Relaxed structures from a DFT study of N on O's site in amorphous InGaZnO4

They can include metastable forms and reference structures, such as a clean host or a free molecule. Learned potentials proposed many of the starting structures, and made any amorphous part.

A periodic cell (Ga24In24NO95Zn24, charge +1), relaxed in r2SCAN:
168
Lattice="12.8387 0 0 0 12.8387 0 0 0 12.8387" pbc="T T T"
O 12.611 9.32 0.105
O 2.418 6.099 0.162
In 12.676 12.617 0.161
O 6.687 3.741 0.418
In 6.547 12.201 0.364
O 9.782 6.506 0.514
O 9.87 9.719 0.507
O 7.076 9.978 0.546
Zn 3.093 10.567 0.51
Zn 11.367 2.796 0.606
In 8.472 8.183 0.646
In 0.777 7.636 0.778
In 1.633 2.371 0.855
Ga 5.236 2.749 0.898
Zn 9.374 11.564 0.869
O 2.716 8.567 0.989
O 5.414 0.964 1.123
O 4.986 6.142 1.128
O 1.51 11.634 1.296
O 4.771 11.173 1.434
Zn 8.386 3.6 1.515
O 11.194 11.936 1.525
O 12.606 1.543 1.575
Ga 3.422 5.22 1.609
Zn 11.584 9.987 1.612
Zn 10.87 5.963 2.036
O 7.953 12.281 1.971
O 1.933 4.029 2.111
O 10.485 3.992 2.088
Zn 4.206 12.795 2.279
O 2.597 1.177 2.436
O 12.697 6.673 2.357
O 4.586 3.634 2.468
In 6.2 9.898 2.481
O 7.581 8.153 2.567
Zn 6.072 6.705 2.716
O 7.587 5.18 2.847
Ga 3.068 8.148 2.845
Zn 11.681 0.432 2.929
O 7.533 2.327 2.893
Ga 1.68 12.376 2.962
O 2.831 6.309 3.068
O 4.849 8.426 3.184
Ga 8.284 0.71 3.256
O 11.109 9.281 3.296
O 1.653 9.074 3.51
O 10.126 1.371 3.639
In 0.796 5.219 3.59
Zn 9.26 8.325 3.629
In 2.996 2.81 3.667
Ga 10.647 3.183 3.722
In 6.272 3.775 3.742
O 10.1 6.619 3.672
Zn 12.731 8.236 4.01
O 3.185 11.888 3.992
O 0.239 12.548 4.035
Ga 8.74 5.607 4.233
O 12.364 3.58 4.279
O 5.371 5.703 4.379
O 6.102 10.564 4.43
O 9.336 3.929 4.819
O 8.317 12.557 4.811
O 4.406 1.961 4.924
O 2.343 4.354 4.862
Zn 2.291 10.204 4.931
Ga 3.577 5.766 4.969
O 0.123 6.591 5.029
In 10.671 10.437 4.999
Zn 5.116 8.951 5.153
O 8.95 9.401 5.174
Zn 4.195 0.033 5.382
O 3.423 7.499 5.491
Zn 9.776 0.778 5.723
O 12.404 9.436 5.697
Ga 7.102 11.443 5.683
O 6.676 3.782 5.813
O 8.195 6.309 5.855
O 10.945 12.17 5.932
N 0.73 10.243 6.168
In 0.135 12.327 6.2
In 12.599 3.164 6.307
Ga 8.413 3.352 6.316
O 3.771 10.005 6.274
In 6.164 6.07 6.449
O 5.89 12.759 6.399
O 10.735 2.381 6.554
O 6.17 8.158 6.572
O 0.733 1.411 6.661
In 4.796 3.027 6.669
Zn 8.073 8.701 6.719
O 4.223 5.053 6.77
Ga 0.042 6.423 6.79
O 8.412 1.589 6.988
O 2.864 12.667 6.953
O 0.733 4.723 7.212
O 7.467 10.575 7.296
Zn 9.4 6.061 7.376
In 3.115 8.179 7.372
Ga 6.849 0.852 7.68
O 1.008 7.747 7.679
Ga 3.462 11.135 7.69
O 11.308 6.046 7.754
Ga 2.078 1.21 7.889
O 3.106 2.688 7.86
O 8.751 4.249 7.903
Ga 0.496 9.889 8.045
O 6.022 2.424 8.213
O 9.028 7.79 8.288
Zn 6.047 9.69 8.292
O 12.516 11.546 8.293
In 2.455 4.582 8.359
In 10.007 2.272 8.507
O 2.284 9.966 8.617
O 6.297 6.004 8.669
O 2.992 6.491 8.853
O 4.61 8.505 8.914
O 4.691 11.187 9.007
O 11.931 3.149 9.13
Zn 10.562 8.655 9.15
Ga 11.771 4.994 9.22
O 7.159 0.089 9.296
In 7.004 3.938 9.353
Ga 4.758 6.723 9.425
O 10.236 0.431 9.504
O 1.387 0.753 9.522
O 12.512 8.906 9.502
Ga 1.061 7.514 9.587
Ga 11.368 11.845 9.649
O 0.551 5.747 9.752
O 10.047 10.493 9.851
O 8.682 2.69 10.109
In 8.012 7.345 10.136
O 7.16 9.352 10.067
In 8.113 11.296 10.095
Zn 5.391 12.685 10.062
Zn 3.632 9.861 10.218
O 2.229 3.644 10.357
O 5.329 3.919 10.646
O 10.614 5.21 10.628
O 4.016 1.04 10.666
In 0.204 2.159 10.669
Ga 2.463 0.064 10.913
O 7.766 5.343 10.855
Ga 3.868 2.9 10.958
O 10.001 7.994 10.973
O 1.954 8.232 11.05
O 4.537 6.515 11.212
O 12.203 11.35 11.281
In 9.484 1.222 11.415
Zn 9.187 4.151 11.416
Zn 0.835 9.964 11.368
O 2.493 11.137 11.393
O 6.114 11.402 11.359
In 1.212 5.086 11.659
Zn 10.873 9.759 11.684
O 11.532 1.247 11.84
Ga 10.827 6.587 11.84
Ga 6.223 9.446 11.774
O 4.411 9.217 11.921
O 8.58 12.324 12.023
O 1.444 0.964 12.139
O 7.021 7.612 12.071
In 6.062 5.463 12.212
O 12.579 6.494 12.245
Ga 3.459 7.619 12.253
O 0.208 3.463 12.404
O 9.463 2.854 12.814
O 3.612 3.096 12.822

A periodic cell (Ga24In24NO95Zn24, charge +1), relaxed in HSE06:
168
Lattice="12.8387 0 0 0 12.8387 0 0 0 12.8387" pbc="T T T"
O 2.428 6.098 0.131
O 12.617 9.303 0.114
In 12.68 12.628 0.167
O 6.684 3.744 0.416
In 6.547 12.202 0.392
O 9.808 6.554 0.52
O 9.861 9.741 0.508
Zn 3.089 10.571 0.52
Zn 11.375 2.806 0.604
O 7.065 9.991 0.567
In 8.48 8.203 0.665
In 1.637 2.376 0.85
In 0.779 7.621 0.777
Ga 5.239 2.747 0.896
Zn 9.384 11.594 0.863
O 2.707 8.556 0.978
O 5.422 0.964 1.125
O 4.995 6.113 1.117
O 1.509 11.652 1.302
O 4.769 11.175 1.445
Zn 8.386 3.587 1.503
O 11.21 11.94 1.52
O 12.616 1.551 1.57
Ga 3.418 5.228 1.594
Zn 11.575 9.99 1.617
Zn 10.867 5.958 2.045
O 7.968 12.312 1.962
O 1.946 4.032 2.095
O 10.488 3.982 2.095
O 12.714 6.654 2.349
Zn 4.209 12.803 2.284
O 2.6 1.193 2.431
O 4.601 3.619 2.471
In 6.184 9.883 2.483
O 7.589 8.158 2.565
Zn 6.077 6.694 2.708
Ga 3.07 8.143 2.834
Zn 11.687 0.436 2.927
O 7.537 2.333 2.891
O 7.596 5.179 2.859
Ga 1.684 12.402 2.963
O 2.833 6.31 3.051
O 4.847 8.417 3.172
Ga 8.286 0.72 3.262
O 11.124 9.271 3.304
O 1.672 9.071 3.518
O 10.128 1.369 3.641
In 0.799 5.212 3.586
Zn 9.264 8.304 3.643
In 3.01 2.821 3.651
Ga 10.644 3.178 3.728
In 6.282 3.783 3.727
O 10.095 6.597 3.682
Zn 12.755 8.225 4.019
O 3.181 11.906 3.992
O 0.253 12.578 4.038
Ga 8.746 5.583 4.249
O 12.359 3.582 4.284
O 5.37 5.694 4.369
O 6.113 10.542 4.422
O 9.338 3.905 4.835
O 2.34 4.358 4.829
O 8.282 12.576 4.815
O 4.363 1.962 4.942
Zn 2.29 10.213 4.938
Ga 3.579 5.761 4.958
O 0.127 6.572 5.029
In 10.687 10.391 5.019
Zn 5.116 8.936 5.158
O 8.997 9.346 5.209
Zn 4.162 0.051 5.409
O 3.428 7.486 5.494
Zn 9.771 0.764 5.727
O 12.43 9.445 5.699
Ga 7.069 11.456 5.677
O 6.66 3.755 5.788
O 8.184 6.262 5.866
O 10.943 12.148 5.883
N 0.715 10.259 6.17
In 0.113 12.333 6.189
In 12.606 3.142 6.293
Ga 8.386 3.349 6.319
O 3.767 9.992 6.284
In 6.151 6.049 6.434
O 5.88 12.771 6.404
O 10.763 2.35 6.574
O 6.167 8.119 6.558
O 0.737 1.396 6.663
In 4.79 3.022 6.665
O 4.209 5.03 6.735
Zn 8.047 8.695 6.724
Ga 0.047 6.398 6.789
O 8.417 1.59 6.992
O 2.868 12.657 6.989
O 0.727 4.692 7.214
O 7.431 10.559 7.265
Zn 9.39 6.058 7.393
In 3.114 8.16 7.367
Ga 6.853 0.855 7.68
O 11.31 6.03 7.745
O 1.022 7.719 7.666
Ga 3.46 11.115 7.698
Ga 2.074 1.208 7.898
O 3.104 2.682 7.856
O 8.746 4.234 7.901
Ga 0.495 9.922 8.046
O 6.031 2.432 8.194
In 2.459 4.571 8.34
O 9.011 7.781 8.317
Zn 6.041 9.703 8.317
O 12.5 11.566 8.296
In 10.005 2.285 8.504
O 6.247 5.932 8.623
O 2.275 9.956 8.613
O 3.004 6.465 8.835
O 4.606 8.487 8.896
O 4.676 11.171 9.024
Zn 10.546 8.687 9.146
O 11.905 3.163 9.176
Ga 11.767 5.005 9.227
O 7.146 0.063 9.281
In 6.99 3.945 9.344
Ga 4.76 6.706 9.405
O 10.258 0.465 9.52
O 1.38 0.778 9.536
O 12.505 8.913 9.459
Ga 1.047 7.526 9.564
Ga 11.361 11.858 9.659
O 0.54 5.764 9.754
O 10.029 10.522 9.857
O 8.674 2.697 10.101
O 7.166 9.371 10.088
In 8.105 11.316 10.145
Zn 5.384 12.67 10.074
In 8.051 7.382 10.188
Zn 3.613 9.841 10.218
O 2.254 3.671 10.347
O 10.602 5.254 10.623
O 4.006 1.039 10.662
In 0.183 2.155 10.678
O 5.345 3.899 10.664
O 7.746 5.375 10.836
Ga 2.454 0.074 10.919
Ga 3.869 2.901 10.958
O 10.029 8.019 10.98
O 1.959 8.24 11.018
O 4.568 6.536 11.199
O 12.199 11.353 11.288
In 9.493 1.252 11.412
Zn 9.179 4.174 11.379
Zn 0.839 9.969 11.388
O 2.487 11.147 11.397
O 6.133 11.416 11.386
In 1.22 5.086 11.637
Zn 10.877 9.775 11.695
Ga 10.847 6.608 11.847
Ga 6.224 9.453 11.793
O 11.531 1.248 11.856
O 4.414 9.216 11.918
O 8.588 12.364 12.023
O 1.436 0.968 12.143
O 7.048 7.638 12.09
In 6.056 5.449 12.198
O 12.595 6.486 12.245
Ga 3.455 7.62 12.227
O 0.228 3.466 12.387
O 9.476 2.887 12.789
O 3.617 3.08 12.82

A periodic cell (Ga24In24NO95Zn24, net moment 1 μB), relaxed in r2SCAN:
168
Lattice="12.8387 0 0 0 12.8387 0 0 0 12.8387" pbc="T T T"
O 2.436 6.091 0.139
O 12.614 9.381 0.165
In 12.668 12.605 0.169
In 6.573 12.226 0.346
O 6.681 3.759 0.414
O 9.802 6.534 0.453
O 7.105 10 0.525
Zn 3.079 10.569 0.475
Zn 11.365 2.794 0.592
O 9.922 9.694 0.589
In 0.809 7.68 0.703
In 8.48 8.191 0.668
In 1.621 2.382 0.83
Ga 5.224 2.761 0.869
Zn 9.399 11.558 0.877
O 2.752 8.566 0.973
O 5.443 0.983 1.114
O 4.981 6.171 1.096
O 1.526 11.658 1.302
O 4.783 11.179 1.39
Zn 8.385 3.612 1.496
O 12.602 1.548 1.566
Ga 3.42 5.225 1.588
O 11.211 11.928 1.564
Zn 11.598 9.991 1.761
Zn 10.879 5.987 1.98
O 7.967 12.296 1.96
O 1.917 4.041 2.093
O 10.497 4.023 2.07
O 12.726 6.696 2.312
Zn 4.247 12.797 2.266
O 2.649 1.217 2.374
O 4.578 3.659 2.436
In 6.207 9.921 2.458
O 7.595 8.189 2.58
Zn 6.073 6.726 2.695
O 7.59 5.204 2.818
Ga 3.092 8.144 2.817
O 7.542 2.355 2.876
Ga 1.714 12.458 2.937
Zn 11.685 0.416 2.966
O 2.829 6.314 3.047
Ga 8.288 0.731 3.243
O 4.865 8.434 3.162
O 1.683 9.085 3.476
O 10.122 1.389 3.614
In 2.993 2.825 3.644
In 0.79 5.228 3.584
O 10.073 6.703 3.583
O 11.3 9.367 3.584
Ga 10.645 3.191 3.7
In 6.269 3.796 3.711
Zn 9.264 8.42 3.688
Zn 12.804 8.161 3.842
O 3.242 11.94 3.939
O 0.348 12.784 4.05
Ga 8.755 5.646 4.192
O 12.345 3.626 4.28
O 5.359 5.713 4.342
O 6.091 10.581 4.404
O 9.353 3.969 4.8
O 2.328 4.366 4.835
Zn 2.352 10.269 4.85
O 8.249 12.634 4.817
O 4.407 1.984 4.9
Ga 3.565 5.781 4.955
O 0.107 6.657 5.018
Zn 5.106 8.967 5.135
O 8.858 9.49 5.188
Zn 4.218 0.047 5.384
O 3.386 7.517 5.46
In 10.77 10.106 5.55
Zn 9.783 0.701 5.713
Ga 7.112 11.43 5.66
O 10.986 12.1 5.744
O 6.677 3.784 5.779
O 8.19 6.334 5.807
N 0.891 10.417 6.108
O 3.791 10.041 6.246
In 0.133 12.401 6.177
In 12.568 3.198 6.312
Ga 8.415 3.336 6.272
In 6.158 6.057 6.412
O 5.894 12.751 6.387
O 10.733 2.333 6.518
O 6.12 8.135 6.54
In 4.784 3.043 6.65
O 0.73 1.468 6.691
O 4.199 5.06 6.713
Zn 8.002 8.677 6.719
Ga 12.783 6.484 6.787
O 8.415 1.581 6.975
O 2.912 12.733 6.959
O 0.712 4.778 7.155
O 11.418 9.037 7.188
In 3.063 8.211 7.338
O 7.428 10.571 7.295
Zn 9.341 6.058 7.379
Ga 6.842 0.855 7.654
O 11.248 5.949 7.712
O 0.968 7.738 7.686
Ga 3.347 11.131 7.672
Ga 2.087 1.244 7.894
O 3.106 2.729 7.865
O 8.733 4.225 7.867
Ga 0.246 9.766 7.879
O 6.012 2.425 8.182
In 2.411 4.615 8.325
O 8.88 7.737 8.28
Zn 5.991 9.744 8.299
O 12.514 11.561 8.257
In 9.993 2.278 8.479
O 2.17 9.93 8.507
O 6.23 5.923 8.601
O 2.985 6.505 8.817
O 4.585 8.514 8.886
Zn 10.523 8.762 8.917
O 4.588 11.182 9.004
O 11.928 3.147 9.105
Ga 11.767 4.992 9.208
O 7.13 0.089 9.274
In 6.99 3.94 9.326
Ga 4.752 6.727 9.372
O 10.24 0.451 9.491
O 1.378 0.767 9.513
Ga 1.064 7.547 9.605
Ga 11.368 11.844 9.616
O 0.549 5.756 9.725
O 12.631 8.958 9.698
O 10.024 10.517 9.839
Zn 5.354 12.662 10.025
O 8.678 2.702 10.096
O 7.142 9.38 10.066
In 8.108 11.317 10.089
In 8.047 7.392 10.17
Zn 3.54 9.809 10.186
O 2.229 3.659 10.334
O 10.622 5.212 10.622
O 3.993 1.03 10.653
In 0.188 2.156 10.658
O 5.35 3.878 10.662
O 7.76 5.364 10.819
Ga 2.44 0.047 10.897
Ga 3.858 2.894 10.93
O 10.051 8.036 10.875
O 2.03 8.191 11.07
O 4.579 6.52 11.168
Zn 0.748 9.957 11.245
O 6.12 11.433 11.346
O 12.137 11.391 11.294
In 9.487 1.234 11.399
Zn 9.179 4.171 11.397
O 2.435 11.115 11.364
In 1.221 5.097 11.63
Zn 10.876 9.746 11.685
Ga 10.847 6.636 11.774
Ga 6.223 9.476 11.763
O 11.521 1.274 11.853
O 4.421 9.232 11.896
O 8.599 12.332 12.03
O 1.428 0.957 12.126
O 7.041 7.63 12.083
In 6.073 5.465 12.186
O 12.591 6.515 12.216
Ga 3.51 7.607 12.241
O 0.207 3.478 12.378
O 9.454 2.875 12.801
O 3.602 3.096 12.796

A periodic cell (Ga24In24NO95Zn24, net moment 1 μB), relaxed in HSE06:
168
Lattice="12.8387 0 0 0 12.8387 0 0 0 12.8387" pbc="T T T"
O 2.446 6.089 0.114
O 12.617 9.362 0.169
In 12.671 12.614 0.174
O 6.675 3.759 0.412
In 6.569 12.226 0.372
O 9.826 6.577 0.458
O 7.092 10.012 0.544
Zn 3.064 10.572 0.482
Zn 11.373 2.805 0.59
O 9.912 9.714 0.59
In 0.809 7.667 0.703
In 8.486 8.209 0.675
In 1.624 2.384 0.826
Ga 5.226 2.756 0.868
Zn 9.405 11.581 0.875
O 2.741 8.554 0.961
O 5.443 0.98 1.118
O 4.99 6.141 1.083
O 1.519 11.676 1.314
O 4.774 11.177 1.398
Zn 8.381 3.597 1.485
O 12.611 1.556 1.561
Ga 3.418 5.23 1.574
O 11.222 11.932 1.558
Zn 11.593 9.995 1.762
Zn 10.873 5.984 1.989
O 7.979 12.326 1.951
O 1.929 4.043 2.078
O 10.504 4.014 2.079
O 12.739 6.682 2.309
Zn 4.237 12.799 2.268
O 2.641 1.232 2.378
O 4.592 3.646 2.439
In 6.184 9.904 2.454
O 7.592 8.188 2.565
Zn 6.074 6.713 2.685
O 7.6 5.197 2.83
Ga 3.089 8.137 2.804
O 7.545 2.355 2.876
Ga 1.706 12.481 2.945
Zn 11.689 0.421 2.958
O 2.832 6.312 3.031
O 4.858 8.425 3.151
Ga 8.291 0.737 3.25
O 1.695 9.075 3.484
O 10.125 1.388 3.62
In 3.007 2.837 3.631
In 0.794 5.22 3.578
O 10.065 6.685 3.594
O 11.317 9.358 3.591
Ga 10.647 3.187 3.706
In 6.278 3.8 3.697
Zn 9.248 8.395 3.695
Zn 12.817 8.145 3.849
O 3.229 11.958 3.941
O 0.341 12.791 4.057
Ga 8.762 5.62 4.207
O 12.344 3.627 4.284
O 5.358 5.701 4.331
O 6.096 10.564 4.388
O 9.357 3.946 4.813
O 2.327 4.371 4.805
Zn 2.358 10.273 4.848
O 8.238 12.634 4.816
O 4.367 1.986 4.919
Ga 3.568 5.778 4.944
O 0.111 6.631 5.02
Zn 5.105 8.954 5.137
O 8.879 9.451 5.2
Zn 4.187 0.064 5.41
O 3.382 7.505 5.464
In 10.767 10.096 5.537
Ga 7.082 11.44 5.648
Zn 9.783 0.69 5.717
O 10.981 12.08 5.747
O 6.667 3.76 5.756
O 8.186 6.285 5.819
N 0.897 10.444 6.119
In 0.111 12.406 6.181
In 12.58 3.176 6.297
Ga 8.394 3.336 6.277
O 3.788 10.031 6.252
In 6.15 6.034 6.396
O 5.893 12.769 6.379
O 10.761 2.311 6.541
O 6.122 8.091 6.511
In 4.782 3.038 6.648
O 0.737 1.455 6.693
O 4.194 5.039 6.684
Zn 7.978 8.675 6.722
Ga 12.798 6.454 6.787
O 8.423 1.583 6.974
O 2.919 12.723 6.997
O 0.71 4.745 7.167
O 11.421 9.075 7.191
In 3.063 8.199 7.334
O 7.389 10.556 7.261
Zn 9.339 6.057 7.397
Ga 6.849 0.856 7.65
O 11.256 5.942 7.709
O 0.968 7.724 7.676
Ga 3.341 11.11 7.679
Ga 2.086 1.242 7.903
O 3.108 2.725 7.862
O 8.729 4.214 7.868
Ga 0.242 9.784 7.884
O 6.026 2.432 8.163
In 2.42 4.606 8.315
O 8.868 7.735 8.302
Zn 5.986 9.77 8.332
O 12.515 11.575 8.273
In 9.995 2.287 8.478
O 2.168 9.909 8.503
O 6.19 5.865 8.564
O 2.996 6.488 8.793
O 4.591 8.5 8.864
Zn 10.507 8.796 8.906
O 4.572 11.17 9.019
O 11.906 3.158 9.15
Ga 11.768 5.001 9.214
O 7.117 0.06 9.255
In 6.982 3.943 9.319
Ga 4.756 6.716 9.351
O 10.264 0.482 9.509
O 1.375 0.796 9.528
Ga 1.059 7.557 9.589
Ga 11.362 11.854 9.625
O 0.544 5.771 9.729
O 12.639 8.969 9.692
O 10.008 10.546 9.844
Zn 5.348 12.651 10.036
O 8.675 2.708 10.088
O 7.152 9.406 10.086
In 8.105 11.341 10.139
In 8.078 7.427 10.206
Zn 3.526 9.791 10.187
O 2.261 3.691 10.327
O 10.616 5.251 10.617
O 3.983 1.03 10.65
In 0.165 2.149 10.669
O 5.368 3.858 10.674
O 7.743 5.392 10.803
Ga 2.43 0.057 10.903
Ga 3.862 2.894 10.932
O 10.07 8.056 10.881
O 2.046 8.191 11.04
O 4.604 6.532 11.152
Zn 0.743 9.96 11.244
O 12.131 11.399 11.305
In 9.496 1.262 11.4
Zn 9.175 4.193 11.363
O 2.427 11.124 11.366
O 6.134 11.45 11.373
In 1.23 5.097 11.614
Zn 10.879 9.76 11.694
Ga 10.865 6.656 11.779
Ga 6.224 9.485 11.778
O 11.519 1.277 11.871
O 4.427 9.226 11.892
O 8.604 12.371 12.031
O 1.42 0.96 12.131
O 7.065 7.655 12.091
In 6.066 5.448 12.169
O 12.605 6.507 12.217
Ga 3.507 7.606 12.215
O 0.229 3.479 12.362
O 9.465 2.907 12.779
O 3.607 3.081 12.796

A periodic cell (Ga24In24NO95Zn24, charge -1), relaxed in r2SCAN:
168
Lattice="12.8387 0 0 0 12.8387 0 0 0 12.8387" pbc="T T T"
O 12.659 9.364 0.121
O 2.451 6.088 0.153
In 12.664 12.614 0.169
O 6.664 3.748 0.42
O 9.826 6.509 0.408
In 6.561 12.226 0.357
O 9.937 9.691 0.519
O 7.128 10 0.532
Zn 3.095 10.572 0.486
Zn 11.365 2.798 0.59
In 0.834 7.672 0.719
In 8.519 8.173 0.673
In 1.618 2.387 0.857
Ga 5.212 2.756 0.9
Zn 9.392 11.537 0.856
O 2.781 8.562 0.974
O 5.426 0.976 1.142
O 4.992 6.169 1.105
O 1.529 11.657 1.301
O 4.8 11.171 1.417
Zn 8.396 3.633 1.452
O 11.201 11.928 1.548
O 12.595 1.546 1.568
Ga 3.425 5.229 1.612
Zn 11.626 9.992 1.674
Zn 10.903 5.987 1.948
O 7.973 12.292 1.957
O 10.501 4.021 2.051
O 1.91 4.056 2.135
O 12.758 6.679 2.333
Zn 4.247 12.783 2.311
O 2.647 1.23 2.389
O 4.572 3.663 2.467
In 6.263 9.927 2.475
O 7.675 8.219 2.603
Zn 6.103 6.741 2.694
O 7.539 2.373 2.818
O 7.596 5.236 2.789
Ga 3.145 8.157 2.816
Ga 1.713 12.458 2.94
Zn 11.671 0.405 2.967
O 2.855 6.325 3.075
Ga 8.286 0.756 3.217
O 4.919 8.433 3.159
O 11.322 9.314 3.432
O 1.73 9.086 3.452
O 10.111 1.394 3.589
O 10.101 6.677 3.564
In 2.957 2.85 3.671
Ga 10.629 3.196 3.683
In 6.299 3.817 3.702
In 0.765 5.269 3.668
Zn 9.392 8.457 3.687
Zn 0.022 8.184 3.813
O 3.224 11.934 3.946
O 0.349 12.82 4.04
Ga 8.758 5.666 4.177
O 12.325 3.642 4.283
O 5.386 5.723 4.343
O 6.136 10.565 4.427
O 9.315 3.965 4.756
O 8.166 12.716 4.812
O 4.333 1.981 4.931
O 2.293 4.405 4.895
Zn 2.151 10.235 4.949
Ga 3.587 5.791 4.955
O 0.07 6.739 5.096
Zn 5.083 9.001 5.155
O 9.171 9.456 5.267
Zn 4.142 0.057 5.397
O 3.461 7.53 5.472
In 11.148 10.067 5.488
Zn 9.745 0.661 5.738
Ga 7.072 11.503 5.682
O 6.686 3.719 5.758
O 8.175 6.323 5.793
O 10.958 12.108 5.757
N 0.505 10.298 5.972
O 3.7 10.045 6.223
In 0.129 12.379 6.165
In 12.518 3.207 6.31
Ga 8.443 3.306 6.262
In 6.16 6.11 6.411
O 5.824 12.769 6.417
O 10.643 2.392 6.504
O 6.181 8.202 6.543
O 0.668 1.461 6.698
In 4.788 3.054 6.651
O 4.23 5.072 6.693
Zn 8.093 8.754 6.666
Ga 12.372 7.042 6.791
O 8.387 1.552 7.006
O 2.846 12.722 6.966
O 11.461 8.711 7.196
O 7.44 10.616 7.282
O 0.494 4.661 7.449
Zn 9.255 6.046 7.425
In 3.065 8.187 7.351
Ga 6.803 0.861 7.679
O 11.157 5.972 7.693
O 1.009 7.733 7.724
Ga 3.35 11.136 7.672
O 3.084 2.738 7.842
Ga 2.043 1.264 7.885
O 8.678 4.208 7.865
Ga 0.312 9.79 7.862
O 5.974 2.426 8.209
In 2.347 4.612 8.318
O 8.829 7.753 8.281
Zn 6.025 9.701 8.269
O 12.48 11.528 8.266
In 9.967 2.236 8.491
O 2.183 9.944 8.521
O 6.243 5.927 8.597
O 3.018 6.467 8.802
O 4.596 8.498 8.879
Zn 10.52 8.7 8.93
Ga 11.931 4.928 9.02
O 4.609 11.169 8.985
O 11.86 3.057 9.164
O 7.106 0.089 9.291
In 6.982 3.937 9.328
Ga 4.76 6.706 9.375
O 10.174 0.394 9.506
O 1.376 0.764 9.518
Ga 1.066 7.565 9.626
Ga 11.349 11.822 9.626
O 12.647 8.986 9.712
O 0.568 5.797 9.795
O 10.024 10.472 9.814
Zn 5.338 12.645 10.04
O 8.651 2.682 10.094
O 7.148 9.393 10.073
In 8.124 11.327 10.067
In 8.042 7.393 10.176
Zn 3.568 9.808 10.184
O 2.216 3.646 10.351
O 10.728 5.184 10.507
O 3.996 1.037 10.668
In 0.185 2.152 10.676
O 5.342 3.891 10.668
O 7.784 5.357 10.818
O 10.074 7.993 10.847
Ga 2.441 0.058 10.901
Ga 3.852 2.904 10.944
O 2.061 8.191 11.073
O 4.606 6.526 11.175
Zn 0.777 9.98 11.236
Zn 9.278 4.181 11.288
O 12.133 11.392 11.298
In 9.475 1.238 11.414
O 2.46 11.124 11.366
O 6.104 11.434 11.365
Zn 10.91 9.701 11.639
In 1.214 5.09 11.658
Ga 10.877 6.569 11.709
Ga 6.241 9.485 11.774
O 11.51 1.261 11.858
O 4.44 9.231 11.898
O 8.585 12.33 12.024
O 1.43 0.961 12.137
O 7.06 7.63 12.095
In 6.092 5.458 12.192
Ga 3.53 7.605 12.244
O 12.583 6.478 12.293
O 0.212 3.467 12.405
O 9.468 2.916 12.758
O 3.598 3.1 12.815
